Relaxed structures: P63/mmc InSe(0001) on P63/mmc SrIn2P2(0001)

1 cell of InSe(0001) on 1 of SrIn2P2(0001), with [1-210] along [11-20]; the film is strained by +2.0% and +2.0% in the plane and −1.2% along its normal. The learned potential PET-MAD placed the film on the substrate, for up to three pairs of terminations. DFT then relaxed up to 6 Å on each side of the interface, with the rest of the substrate held and the rest of the film rigid, and the same atoms of each slab alone.

The interface (12 In, 6 P, 6 Se and 3 Sr atoms), relaxed in r2SCAN+rVV10:
27
Lattice="4.1076 0 0 -2.0538 3.5573 0 0 0 64" pbc="T T F"
In 2.053 1.188 7.761
P 0 2.374 8.973
Sr 0 0.002 10.9
P 2.054 1.186 12.883
In 0 2.372 14.018
In 0 2.372 16.797
P 2.054 1.186 17.931
Sr 0 0 19.877
P 0 2.372 21.823
In 2.054 1.186 22.958
In 2.054 1.186 25.737
P 0 2.372 26.871
Sr -2.05 3.555 28.814
P 2.064 1.181 30.783
In 0.01 2.368 31.924
Se 2.059 3.543 34.205
In 2.063 1.171 35.517
In 2.075 1.185 38.33
Se -2.034 3.557 39.543
Se 2.071 1.185 42.668
In -2.037 3.557 43.891
In -2.036 3.556 46.685
Se 2.072 1.185 47.91
Se 0.021 0.001 51.005
In 2.075 1.187 52.228
In 2.07 1.194 55.023
Se 0.016 0.009 56.249

The strained slab of P63/mmc InSe(0001) alone (6 In and 6 Se atoms), relaxed in r2SCAN+rVV10:
12
Lattice="4.1076 0 0 -2.0538 3.5573 0 0 0 35.84" pbc="T T F"
Se -2.009 3.55 6.946
In 2.099 1.178 8.171
In 2.09 1.183 10.969
Se -2.018 3.555 12.188
Se 2.087 1.183 15.313
In -2.021 3.554 16.535
In -2.02 3.554 19.33
Se 2.088 1.183 20.555
Se -2.017 3.556 23.649
In 2.091 1.185 24.873
In 2.087 1.192 27.668
Se 0.032 0.007 28.894
